Relaxed structures from a DFT study of an adlayer of atomic Al on Mo(111)

They can include metastable forms and reference structures, such as a clean host or a free molecule. Learned potentials proposed many of the starting structures, and made any amorphous part.

A slab (Al14Mo84), relaxed in rev-vdW-DF2 with the first 42 atoms held:
98
Lattice="11.7814 0 0 -5.8907 10.203 0 0 0 25" pbc="T T F"
Mo 9.257 0.486 6
Mo 1.683 1.943 6
Mo 5.891 3.401 6
Mo -1.683 4.859 6
Mo 2.525 6.316 6
Mo 6.732 7.774 6
Mo -0.841 9.231 6
Mo 6.732 0.972 6.909
Mo -0.841 2.429 6.909
Mo 3.366 3.887 6.909
Mo 7.574 5.344 6.909
Mo 0 6.802 6.909
Mo 4.208 8.26 6.909
Mo -3.366 9.717 6.909
Mo 0 0 7.818
Mo 4.208 1.458 7.818
Mo 8.415 2.915 7.818
Mo 0.842 4.373 7.818
Mo 5.049 5.83 7.818
Mo -2.525 7.288 7.818
Mo 1.683 8.745 7.818
Mo 9.257 0.486 8.727
Mo 1.683 1.943 8.727
Mo 5.891 3.401 8.727
Mo -1.683 4.859 8.727
Mo 2.525 6.316 8.727
Mo 6.732 7.774 8.727
Mo -0.841 9.231 8.727
Mo 6.732 0.972 9.636
Mo -0.841 2.429 9.636
Mo 3.366 3.887 9.636
Mo 7.574 5.344 9.636
Mo 0 6.802 9.636
Mo 4.208 8.26 9.636
Mo -3.366 9.717 9.636
Mo 0 0 10.545
Mo 4.208 1.458 10.545
Mo 8.415 2.915 10.545
Mo 0.842 4.373 10.545
Mo 5.049 5.83 10.545
Mo -2.525 7.288 10.545
Mo 1.683 8.745 10.545
Mo 1.687 1.946 11.45
Mo 9.251 0.492 11.451
Mo 5.892 3.404 11.466
Mo -1.685 4.862 11.468
Mo 2.528 6.314 11.458
Mo 6.736 7.767 11.462
Mo -0.843 9.226 11.459
Mo 6.727 0.974 12.37
Mo -0.847 2.434 12.363
Mo 3.367 3.89 12.373
Mo 7.576 5.34 12.398
Mo -0.005 6.799 12.376
Mo 4.208 8.249 12.36
Mo -3.361 9.713 12.364
Mo 4.204 1.456 13.298
Mo 8.411 2.934 13.328
Mo 0.831 4.368 13.298
Mo 5.066 5.831 13.328
Mo -2.537 7.274 13.331
Mo 1.686 8.739 13.295
Mo -5.889 10.198 13.275
Mo 9.245 0.476 14.094
Mo 1.682 1.949 14.101
Mo 5.888 3.41 14.133
Mo -1.693 4.853 14.145
Mo 2.515 6.323 14.119
Mo 6.735 7.762 14.124
Mo -0.845 9.235 14.12
Mo 6.723 0.961 15.04
Mo 3.35 3.881 15.045
Mo -0.832 2.417 15.082
Mo 0.013 6.798 15.051
Mo 4.202 8.269 15.085
Mo -3.363 9.726 15.085
Mo 7.571 5.343 15.314
Mo -5.88 10.187 15.831
Mo 4.187 1.485 15.98
Mo 8.425 2.844 15.966
Mo 0.812 4.354 15.991
Mo 4.998 5.853 15.966
Mo -2.51 7.332 15.977
Mo 1.688 8.754 16.004
Al 9.309 0.436 16.795
Al 1.657 1.933 16.8
Al 5.944 3.476 16.84
Al -1.793 4.873 16.844
Al 2.45 6.306 16.827
Al 6.747 7.714 16.82
Al -0.815 9.293 16.825
Al 6.785 1.04 17.632
Al 3.393 3.891 17.634
Al -0.102 6.807 17.645
Al -0.88 2.457 17.764
Al 4.235 8.192 17.763
Al -3.384 9.687 17.758
Al 11.76 0 18.567

A slab (Al14Mo84), relaxed in rev-vdW-DF2 with the first 42 atoms held:
98
Lattice="11.7814 0 0 -5.8907 10.203 0 0 0 25" pbc="T T F"
Mo 9.257 0.486 6
Mo 1.683 1.943 6
Mo 5.891 3.401 6
Mo -1.683 4.859 6
Mo 2.525 6.316 6
Mo 6.732 7.774 6
Mo -0.841 9.231 6
Mo 6.732 0.972 6.909
Mo -0.841 2.429 6.909
Mo 3.366 3.887 6.909
Mo 7.574 5.344 6.909
Mo 0 6.802 6.909
Mo 4.208 8.26 6.909
Mo -3.366 9.717 6.909
Mo 0 0 7.818
Mo 4.208 1.458 7.818
Mo 8.415 2.915 7.818
Mo 0.842 4.373 7.818
Mo 5.049 5.83 7.818
Mo -2.525 7.288 7.818
Mo 1.683 8.745 7.818
Mo 9.257 0.486 8.727
Mo 1.683 1.943 8.727
Mo 5.891 3.401 8.727
Mo -1.683 4.859 8.727
Mo 2.525 6.316 8.727
Mo 6.732 7.774 8.727
Mo -0.841 9.231 8.727
Mo 6.732 0.972 9.636
Mo -0.841 2.429 9.636
Mo 3.366 3.887 9.636
Mo 7.574 5.344 9.636
Mo 0 6.802 9.636
Mo 4.208 8.26 9.636
Mo -3.366 9.717 9.636
Mo 0 0 10.545
Mo 4.208 1.458 10.545
Mo 8.415 2.915 10.545
Mo 0.842 4.373 10.545
Mo 5.049 5.83 10.545
Mo -2.525 7.288 10.545
Mo 1.683 8.745 10.545
Mo 9.261 0.483 11.467
Mo 1.675 1.943 11.452
Mo 5.892 3.409 11.452
Mo -1.682 4.858 11.455
Mo 2.527 6.322 11.468
Mo 6.728 7.773 11.468
Mo -0.836 9.226 11.452
Mo 6.74 0.964 12.361
Mo -0.847 2.425 12.374
Mo 3.365 3.895 12.361
Mo 7.574 5.347 12.372
Mo 0.003 6.797 12.373
Mo 4.206 8.257 12.406
Mo -3.376 9.711 12.36
Mo 4.205 1.456 13.275
Mo 8.414 2.905 13.298
Mo 0.847 4.376 13.299
Mo 5.036 5.847 13.329
Mo -2.534 7.288 13.299
Mo 1.703 8.745 13.327
Mo 5.879 10.181 13.328
Mo 9.248 0.482 14.146
Mo 1.673 1.952 14.094
Mo 5.895 3.4 14.094
Mo -1.688 4.857 14.118
Mo 2.522 6.316 14.144
Mo 6.724 7.779 14.144
Mo -0.853 9.222 14.094
Mo -0.84 2.44 15.044
Mo 7.583 5.331 15.046
Mo -0.016 6.797 15.044
Mo 6.725 0.981 15.082
Mo 3.359 3.876 15.084
Mo -3.356 9.713 15.085
Mo 4.204 8.26 15.324
Mo 4.2 1.459 15.839
Mo 0.032 0.056 15.971
Mo 8.402 2.908 15.994
Mo 0.841 4.375 15.989
Mo 5.066 5.77 15.971
Mo -2.541 7.295 15.989
Mo 1.604 8.754 15.97
Al 9.282 0.403 16.841
Al 1.715 1.987 16.797
Al 5.892 3.346 16.8
Al -1.693 4.863 16.834
Al 2.57 6.393 16.841
Al 6.631 7.789 16.842
Al -0.909 9.252 16.798
Al -0.85 2.392 17.633
Al 7.522 5.363 17.636
Al 0.027 6.826 17.633
Al 6.746 0.909 17.764
Al 3.395 3.94 17.766
Al -3.443 9.733 17.766
Al 4.198 1.461 18.568

A slab (Al14Mo84), relaxed in rev-vdW-DF2 with the first 42 atoms held:
98
Lattice="11.7814 0 0 -5.8907 10.203 0 0 0 25" pbc="T T F"
Mo 9.257 0.486 6
Mo 1.683 1.943 6
Mo 5.891 3.401 6
Mo -1.683 4.859 6
Mo 2.525 6.316 6
Mo 6.732 7.774 6
Mo -0.841 9.231 6
Mo 6.732 0.972 6.909
Mo -0.841 2.429 6.909
Mo 3.366 3.887 6.909
Mo 7.574 5.344 6.909
Mo 0 6.802 6.909
Mo 4.208 8.26 6.909
Mo -3.366 9.717 6.909
Mo 0 0 7.818
Mo 4.208 1.458 7.818
Mo 8.415 2.915 7.818
Mo 0.842 4.373 7.818
Mo 5.049 5.83 7.818
Mo -2.525 7.288 7.818
Mo 1.683 8.745 7.818
Mo 9.257 0.486 8.727
Mo 1.683 1.943 8.727
Mo 5.891 3.401 8.727
Mo -1.683 4.859 8.727
Mo 2.525 6.316 8.727
Mo 6.732 7.774 8.727
Mo -0.841 9.231 8.727
Mo 6.732 0.972 9.636
Mo -0.841 2.429 9.636
Mo 3.366 3.887 9.636
Mo 7.574 5.344 9.636
Mo 0 6.802 9.636
Mo 4.208 8.26 9.636
Mo -3.366 9.717 9.636
Mo 0 0 10.545
Mo 4.208 1.458 10.545
Mo 8.415 2.915 10.545
Mo 0.842 4.373 10.545
Mo 5.049 5.83 10.545
Mo -2.525 7.288 10.545
Mo 1.683 8.745 10.545
Mo 9.26 0.488 11.462
Mo 1.68 1.943 11.457
Mo 5.89 3.406 11.457
Mo -1.683 4.857 11.457
Mo 2.525 6.315 11.462
Mo 6.734 7.773 11.467
Mo -0.841 9.232 11.454
Mo 6.731 0.968 12.36
Mo -0.841 2.43 12.372
Mo 3.367 3.888 12.369
Mo 7.572 5.343 12.379
Mo -0.005 6.798 12.364
Mo 4.211 8.258 12.395
Mo -3.372 9.715 12.376
Mo 4.213 1.455 13.299
Mo 8.414 2.905 13.301
Mo 0.841 4.379 13.302
Mo 5.043 5.845 13.314
Mo -2.522 7.28 13.302
Mo 1.693 8.744 13.296
Mo 5.88 10.191 13.315
Mo 9.257 0.484 14.125
Mo 1.684 1.958 14.111
Mo 5.89 3.387 14.114
Mo -1.69 4.857 14.126
Mo 2.522 6.323 14.125
Mo 6.72 7.775 14.135
Mo -0.851 9.231 14.109
Mo 3.36 3.882 15.042
Mo -3.36 9.714 15.048
Mo 6.729 0.977 15.092
Mo -0.839 2.438 15.051
Mo 7.574 5.33 15.056
Mo -0.009 6.795 15.093
Mo 4.231 8.264 15.273
Mo 1.634 8.757 15.87
Mo 0.015 0.056 15.961
Mo 4.193 1.452 15.996
Mo 8.408 2.877 16.006
Mo 0.841 4.419 16.005
Mo 5.041 5.795 15.952
Mo -2.561 7.28 15.978
Al 9.239 0.387 16.835
Al 1.688 2.014 16.828
Al 5.876 3.399 16.813
Al -1.731 4.828 16.822
Al 2.542 6.433 16.837
Al 6.616 7.81 16.846
Al -0.895 9.223 16.805
Al -0.9 2.368 17.64
Al 3.346 4.002 17.633
Al 7.507 5.396 17.65
Al -3.462 9.74 17.636
Al 6.696 1.018 17.758
Al -0.064 6.733 17.761
Al 1.399 8.779 18.502

A slab (Al17Mo84), relaxed in rev-vdW-DF2 with the first 42 atoms held:
101
Lattice="11.7814 0 0 -5.8907 10.203 0 0 0 25" pbc="T T F"
Mo 9.257 0.486 6
Mo 1.683 1.943 6
Mo 5.891 3.401 6
Mo -1.683 4.859 6
Mo 2.525 6.316 6
Mo 6.732 7.774 6
Mo -0.841 9.231 6
Mo 6.732 0.972 6.909
Mo -0.841 2.429 6.909
Mo 3.366 3.887 6.909
Mo 7.574 5.344 6.909
Mo 0 6.802 6.909
Mo 4.208 8.26 6.909
Mo -3.366 9.717 6.909
Mo 0 0 7.818
Mo 4.208 1.458 7.818
Mo 8.415 2.915 7.818
Mo 0.842 4.373 7.818
Mo 5.049 5.83 7.818
Mo -2.525 7.288 7.818
Mo 1.683 8.745 7.818
Mo 9.257 0.486 8.727
Mo 1.683 1.943 8.727
Mo 5.891 3.401 8.727
Mo -1.683 4.859 8.727
Mo 2.525 6.316 8.727
Mo 6.732 7.774 8.727
Mo -0.841 9.231 8.727
Mo 6.732 0.972 9.636
Mo -0.841 2.429 9.636
Mo 3.366 3.887 9.636
Mo 7.574 5.344 9.636
Mo 0 6.802 9.636
Mo 4.208 8.26 9.636
Mo -3.366 9.717 9.636
Mo 0 0 10.545
Mo 4.208 1.458 10.545
Mo 8.415 2.915 10.545
Mo 0.842 4.373 10.545
Mo 5.049 5.83 10.545
Mo -2.525 7.288 10.545
Mo 1.683 8.745 10.545
Mo 9.255 0.485 11.462
Mo 1.685 1.938 11.46
Mo 5.892 3.398 11.454
Mo -1.682 4.864 11.455
Mo 2.522 6.321 11.456
Mo 6.734 7.778 11.461
Mo -0.841 9.232 11.467
Mo 6.731 0.963 12.374
Mo -0.841 2.424 12.365
Mo 3.365 3.882 12.359
Mo 7.572 5.349 12.361
Mo -0.005 6.807 12.37
Mo 4.205 8.262 12.369
Mo -3.364 9.715 12.377
Mo 11.774 0 13.309
Mo 4.214 1.453 13.311
Mo 8.419 2.914 13.296
Mo 0.841 4.369 13.297
Mo 5.047 5.829 13.296
Mo -2.525 7.29 13.312
Mo 1.68 8.746 13.323
Mo 9.255 0.48 14.135
Mo 1.685 1.933 14.13
Mo 5.883 3.386 14.111
Mo -1.688 4.875 14.114
Mo 2.516 6.327 14.111
Mo 6.73 7.783 14.13
Mo -0.844 9.233 14.156
Mo 6.736 0.975 15.107
Mo -0.837 2.426 15.101
Mo 3.37 3.878 15.089
Mo 7.577 5.351 15.088
Mo -0.003 6.798 15.097
Mo 4.207 8.259 15.094
Mo -3.373 9.719 15.054
Mo 8.416 2.941 15.895
Mo 0.835 4.383 15.895
Mo 5.029 5.816 15.888
Mo 11.755 0.022 16.053
Mo 4.21 1.493 16.058
Mo -2.561 7.266 16.058
Mo 1.68 8.737 16.05
Al 9.206 0.511 16.809
Al 1.684 1.939 16.805
Al 5.921 3.411 16.784
Al -1.659 4.866 16.787
Al 2.517 6.316 16.788
Al 6.678 7.796 16.812
Al -0.881 9.236 16.835
Al -3.395 9.715 17.649
Al 6.677 0.946 17.797
Al -0.828 2.383 17.831
Al 3.396 3.829 17.813
Al 7.614 5.408 17.818
Al -0.021 6.856 17.784
Al 4.15 8.315 17.777
Al 8.347 2.868 18.611
Al 0.815 4.465 18.612
Al 5.008 5.922 18.601

A slab (Al17Mo84), relaxed in rev-vdW-DF2 with the first 42 atoms held:
101
Lattice="11.7814 0 0 -5.8907 10.203 0 0 0 25" pbc="T T F"
Mo 9.257 0.486 6
Mo 1.683 1.943 6
Mo 5.891 3.401 6
Mo -1.683 4.859 6
Mo 2.525 6.316 6
Mo 6.732 7.774 6
Mo -0.841 9.231 6
Mo 6.732 0.972 6.909
Mo -0.841 2.429 6.909
Mo 3.366 3.887 6.909
Mo 7.574 5.344 6.909
Mo 0 6.802 6.909
Mo 4.208 8.26 6.909
Mo -3.366 9.717 6.909
Mo 0 0 7.818
Mo 4.208 1.458 7.818
Mo 8.415 2.915 7.818
Mo 0.842 4.373 7.818
Mo 5.049 5.83 7.818
Mo -2.525 7.288 7.818
Mo 1.683 8.745 7.818
Mo 9.257 0.486 8.727
Mo 1.683 1.943 8.727
Mo 5.891 3.401 8.727
Mo -1.683 4.859 8.727
Mo 2.525 6.316 8.727
Mo 6.732 7.774 8.727
Mo -0.841 9.231 8.727
Mo 6.732 0.972 9.636
Mo -0.841 2.429 9.636
Mo 3.366 3.887 9.636
Mo 7.574 5.344 9.636
Mo 0 6.802 9.636
Mo 4.208 8.26 9.636
Mo -3.366 9.717 9.636
Mo 0 0 10.545
Mo 4.208 1.458 10.545
Mo 8.415 2.915 10.545
Mo 0.842 4.373 10.545
Mo 5.049 5.83 10.545
Mo -2.525 7.288 10.545
Mo 1.683 8.745 10.545
Mo 9.258 0.487 11.47
Mo 1.679 1.938 11.454
Mo 5.898 3.401 11.455
Mo -1.685 4.86 11.462
Mo 2.523 6.324 11.453
Mo 6.733 7.776 11.462
Mo -0.84 9.229 11.462
Mo 3.366 3.885 12.348
Mo 6.739 0.968 12.371
Mo -0.849 2.423 12.371
Mo 7.577 5.348 12.367
Mo -0.007 6.803 12.369
Mo 4.205 8.265 12.37
Mo -3.364 9.708 12.368
Mo 4.212 1.453 13.29
Mo 8.422 2.913 13.32
Mo 0.837 4.369 13.289
Mo 5.048 5.835 13.29
Mo -2.525 7.287 13.323
Mo 1.681 8.752 13.319
Mo 5.887 10.196 13.32
Mo 1.67 1.926 14.106
Mo 5.909 3.403 14.107
Mo -1.69 4.857 14.132
Mo 2.511 6.335 14.107
Mo 6.73 7.779 14.132
Mo -0.84 9.23 14.133
Mo 9.254 0.488 14.162
Mo 6.731 0.982 15.103
Mo -0.832 2.425 15.105
Mo 3.368 3.886 15.057
Mo 7.569 5.345 15.095
Mo 0.003 6.795 15.093
Mo 4.202 8.252 15.1
Mo -3.363 9.718 15.099
Mo 4.201 1.494 15.89
Mo 0.867 4.356 15.888
Mo 5.01 5.816 15.892
Mo 8.409 2.942 16.05
Mo -2.531 7.291 16.04
Mo 1.659 8.741 16.05
Mo -5.881 10.193 16.047
Al 9.251 0.492 16.84
Al 1.671 1.913 16.78
Al 5.914 3.417 16.781
Al -1.635 4.865 16.804
Al 2.488 6.342 16.78
Al 6.702 7.732 16.805
Al -0.873 9.28 16.804
Al 6.756 0.986 17.791
Al -0.851 2.408 17.791
Al 3.36 3.892 17.801
Al 7.638 5.322 17.788
Al -0.022 6.877 17.786
Al 4.175 8.278 17.786
Al -3.422 9.676 17.79
Al 4.224 1.319 18.608
Al 0.706 4.433 18.606
Al 5.164 5.923 18.608

A slab (Al17Mo84), relaxed in rev-vdW-DF2 with the first 42 atoms held:
101
Lattice="11.7814 0 0 -5.8907 10.203 0 0 0 25" pbc="T T F"
Mo 9.257 0.486 6
Mo 1.683 1.943 6
Mo 5.891 3.401 6
Mo -1.683 4.859 6
Mo 2.525 6.316 6
Mo 6.732 7.774 6
Mo -0.841 9.231 6
Mo 6.732 0.972 6.909
Mo -0.841 2.429 6.909
Mo 3.366 3.887 6.909
Mo 7.574 5.344 6.909
Mo 0 6.802 6.909
Mo 4.208 8.26 6.909
Mo -3.366 9.717 6.909
Mo 0 0 7.818
Mo 4.208 1.458 7.818
Mo 8.415 2.915 7.818
Mo 0.842 4.373 7.818
Mo 5.049 5.83 7.818
Mo -2.525 7.288 7.818
Mo 1.683 8.745 7.818
Mo 9.257 0.486 8.727
Mo 1.683 1.943 8.727
Mo 5.891 3.401 8.727
Mo -1.683 4.859 8.727
Mo 2.525 6.316 8.727
Mo 6.732 7.774 8.727
Mo -0.841 9.231 8.727
Mo 6.732 0.972 9.636
Mo -0.841 2.429 9.636
Mo 3.366 3.887 9.636
Mo 7.574 5.344 9.636
Mo 0 6.802 9.636
Mo 4.208 8.26 9.636
Mo -3.366 9.717 9.636
Mo 0 0 10.545
Mo 4.208 1.458 10.545
Mo 8.415 2.915 10.545
Mo 0.842 4.373 10.545
Mo 5.049 5.83 10.545
Mo -2.525 7.288 10.545
Mo 1.683 8.745 10.545
Mo 6.732 7.775 11.447
Mo 9.255 0.489 11.461
Mo 1.683 1.948 11.462
Mo 5.891 3.398 11.461
Mo -1.679 4.858 11.463
Mo 2.523 6.316 11.462
Mo -0.839 9.234 11.462
Mo 6.732 0.97 12.375
Mo -0.843 2.43 12.374
Mo 3.365 3.883 12.373
Mo 7.579 5.335 12.359
Mo 0.001 6.801 12.373
Mo 4.197 8.256 12.36
Mo -3.363 9.724 12.358
Mo -0.003 0.003 13.295
Mo 4.202 1.46 13.311
Mo 8.421 2.918 13.312
Mo 0.842 4.372 13.319
Mo 5.048 5.825 13.295
Mo -2.522 7.288 13.296
Mo 1.682 8.738 13.311
Mo 9.246 0.488 14.13
Mo 1.682 1.955 14.138
Mo 5.891 3.396 14.13
Mo -1.679 4.854 14.137
Mo 2.511 6.314 14.138
Mo 6.728 7.775 14.088
Mo -0.838 9.236 14.131
Mo 6.732 0.971 15.042
Mo -0.843 2.428 15.104
Mo 3.37 3.884 15.107
Mo 7.58 5.34 15.088
Mo 0 6.806 15.107
Mo 4.202 8.255 15.086
Mo -3.364 9.724 15.085
Mo 5.068 5.846 15.898
Mo -2.561 7.308 15.901
Mo 5.885 10.175 15.899
Mo 4.181 1.45 16.053
Mo 8.411 2.941 16.054
Mo 0.835 4.377 16.056
Mo 1.695 8.738 16.055
Al 9.255 0.522 16.811
Al 1.631 1.937 16.81
Al 5.859 3.391 16.811
Al -1.676 4.91 16.809
Al 2.552 6.287 16.81
Al 6.721 7.777 16.76
Al -0.822 9.217 16.812
Al 6.728 0.974 17.631
Al -0.872 2.497 17.79
Al 3.317 3.842 17.795
Al 7.585 5.293 17.812
Al 0.067 6.794 17.796
Al 4.142 8.282 17.814
Al -3.331 9.758 17.81
Al -0.032 0.093 18.603
Al 4.98 5.767 18.603
Al -2.432 7.27 18.605

A slab (Al17Mo84), relaxed in rev-vdW-DF2 with the first 42 atoms held:
101
Lattice="11.7814 0 0 -5.8907 10.203 0 0 0 25" pbc="T T F"
Mo 9.257 0.486 6
Mo 1.683 1.943 6
Mo 5.891 3.401 6
Mo -1.683 4.859 6
Mo 2.525 6.316 6
Mo 6.732 7.774 6
Mo -0.841 9.231 6
Mo 6.732 0.972 6.909
Mo -0.841 2.429 6.909
Mo 3.366 3.887 6.909
Mo 7.574 5.344 6.909
Mo 0 6.802 6.909
Mo 4.208 8.26 6.909
Mo -3.366 9.717 6.909
Mo 0 0 7.818
Mo 4.208 1.458 7.818
Mo 8.415 2.915 7.818
Mo 0.842 4.373 7.818
Mo 5.049 5.83 7.818
Mo -2.525 7.288 7.818
Mo 1.683 8.745 7.818
Mo 9.257 0.486 8.727
Mo 1.683 1.943 8.727
Mo 5.891 3.401 8.727
Mo -1.683 4.859 8.727
Mo 2.525 6.316 8.727
Mo 6.732 7.774 8.727
Mo -0.841 9.231 8.727
Mo 6.732 0.972 9.636
Mo -0.841 2.429 9.636
Mo 3.366 3.887 9.636
Mo 7.574 5.344 9.636
Mo 0 6.802 9.636
Mo 4.208 8.26 9.636
Mo -3.366 9.717 9.636
Mo 0 0 10.545
Mo 4.208 1.458 10.545
Mo 8.415 2.915 10.545
Mo 0.842 4.373 10.545
Mo 5.049 5.83 10.545
Mo -2.525 7.288 10.545
Mo 1.683 8.745 10.545
Mo -1.683 4.859 11.447
Mo 9.261 0.477 11.471
Mo 1.68 1.942 11.454
Mo 5.891 3.407 11.454
Mo 2.531 6.323 11.472
Mo 6.725 7.774 11.471
Mo -0.838 9.23 11.454
Mo 6.74 0.962 12.359
Mo -0.84 2.421 12.359
Mo 3.367 3.896 12.359
Mo 7.567 5.344 12.36
Mo 0.006 6.805 12.36
Mo 4.206 8.257 12.406
Mo -3.376 9.712 12.359
Mo 4.208 1.457 13.29
Mo 8.42 2.904 13.296
Mo 0.846 4.38 13.296
Mo 5.043 5.844 13.336
Mo -2.535 7.289 13.296
Mo 1.698 8.743 13.334
Mo 5.883 10.188 13.334
Mo 1.681 1.946 14.104
Mo 5.89 3.399 14.105
Mo -1.686 4.859 14.098
Mo -0.846 9.233 14.106
Mo 9.262 0.467 14.158
Mo 2.535 6.332 14.161
Mo 6.709 7.777 14.159
Mo 6.734 0.973 15.089
Mo -0.835 2.434 15.076
Mo 3.366 3.885 15.085
Mo 7.581 5.335 15.078
Mo -0.007 6.803 15.076
Mo -3.362 9.716 15.084
Mo 4.208 8.259 15.311
Mo 4.201 1.46 15.904
Mo 8.432 2.915 15.906
Mo 0.825 4.395 15.905
Mo -2.542 7.271 15.907
Mo 0.053 0.062 16.03
Mo 5.066 5.754 16.029
Mo 1.599 8.764 16.029
Al 9.299 0.369 16.839
Al 1.72 2.022 16.772
Al 5.929 3.327 16.772
Al -1.689 4.86 16.767
Al 2.6 6.416 16.845
Al 6.6 7.798 16.844
Al -0.932 9.234 16.774
Al 6.786 0.84 17.825
Al -0.821 2.319 17.793
Al 3.451 3.999 17.817
Al 7.455 5.383 17.798
Al 0.084 6.877 17.794
Al -3.512 9.742 17.812
Al 4.206 1.458 18.617
Al 8.409 2.929 18.611
Al 0.833 4.365 18.605
Al -2.516 7.281 18.611

A slab (Al21Mo84), relaxed in rev-vdW-DF2 with the first 42 atoms held:
105
Lattice="11.7814 0 0 -5.8907 10.203 0 0 0 25" pbc="T T F"
Mo 9.257 0.486 6
Mo 1.683 1.943 6
Mo 5.891 3.401 6
Mo -1.683 4.859 6
Mo 2.525 6.316 6
Mo 6.732 7.774 6
Mo -0.841 9.231 6
Mo 6.732 0.972 6.909
Mo -0.841 2.429 6.909
Mo 3.366 3.887 6.909
Mo 7.574 5.344 6.909
Mo 0 6.802 6.909
Mo 4.208 8.26 6.909
Mo -3.366 9.717 6.909
Mo 0 0 7.818
Mo 4.208 1.458 7.818
Mo 8.415 2.915 7.818
Mo 0.842 4.373 7.818
Mo 5.049 5.83 7.818
Mo -2.525 7.288 7.818
Mo 1.683 8.745 7.818
Mo 9.257 0.486 8.727
Mo 1.683 1.943 8.727
Mo 5.891 3.401 8.727
Mo -1.683 4.859 8.727
Mo 2.525 6.316 8.727
Mo 6.732 7.774 8.727
Mo -0.841 9.231 8.727
Mo 6.732 0.972 9.636
Mo -0.841 2.429 9.636
Mo 3.366 3.887 9.636
Mo 7.574 5.344 9.636
Mo 0 6.802 9.636
Mo 4.208 8.26 9.636
Mo -3.366 9.717 9.636
Mo 0 0 10.545
Mo 4.208 1.458 10.545
Mo 8.415 2.915 10.545
Mo 0.842 4.373 10.545
Mo 5.049 5.83 10.545
Mo -2.525 7.288 10.545
Mo 1.683 8.745 10.545
Mo 9.256 0.486 11.456
Mo 1.682 1.944 11.456
Mo 5.89 3.401 11.456
Mo -1.684 4.859 11.456
Mo 2.524 6.317 11.456
Mo 6.731 7.774 11.456
Mo -0.842 9.232 11.456
Mo 6.733 0.97 12.368
Mo -0.841 2.428 12.368
Mo 3.367 3.885 12.368
Mo 7.574 5.343 12.368
Mo 0 6.8 12.368
Mo 4.208 8.258 12.368
Mo -3.366 9.716 12.368
Mo 4.207 1.456 13.316
Mo 8.414 2.913 13.316
Mo 0.84 4.371 13.316
Mo 5.048 5.828 13.316
Mo -2.526 7.286 13.316
Mo 1.682 8.743 13.316
Mo 5.89 10.201 13.315
Mo 9.257 0.486 14.116
Mo 1.683 1.944 14.116
Mo 5.891 3.401 14.116
Mo -1.683 4.859 14.116
Mo 2.525 6.317 14.116
Mo 6.732 7.774 14.116
Mo -0.842 9.232 14.116
Mo 6.735 0.97 15.106
Mo -0.839 2.428 15.106
Mo 3.369 3.885 15.106
Mo 7.577 5.343 15.106
Mo 0.003 6.801 15.106
Mo 4.21 8.258 15.106
Mo -3.363 9.716 15.106
Mo 11.777 0.001 15.987
Mo 4.203 1.459 15.987
Mo 8.411 2.917 15.987
Mo 0.837 4.374 15.987
Mo 5.044 5.832 15.987
Mo -2.529 7.289 15.987
Mo 1.678 8.747 15.987
Al 9.252 0.487 16.742
Al 1.678 1.945 16.742
Al 5.886 3.402 16.742
Al -1.688 4.86 16.742
Al 2.52 6.318 16.742
Al 6.728 7.775 16.742
Al -0.846 9.233 16.742
Al 6.726 0.969 17.84
Al -0.847 2.426 17.84
Al 3.361 3.885 17.84
Al 7.568 5.341 17.84
Al -0.006 6.799 17.84
Al 4.202 8.257 17.84
Al -3.372 9.714 17.84
Al 4.195 1.453 18.796
Al 8.402 2.91 18.796
Al 0.829 4.367 18.796
Al 5.037 5.825 18.796
Al -2.538 7.283 18.796
Al 1.67 8.74 18.796
Al 5.878 10.198 18.796
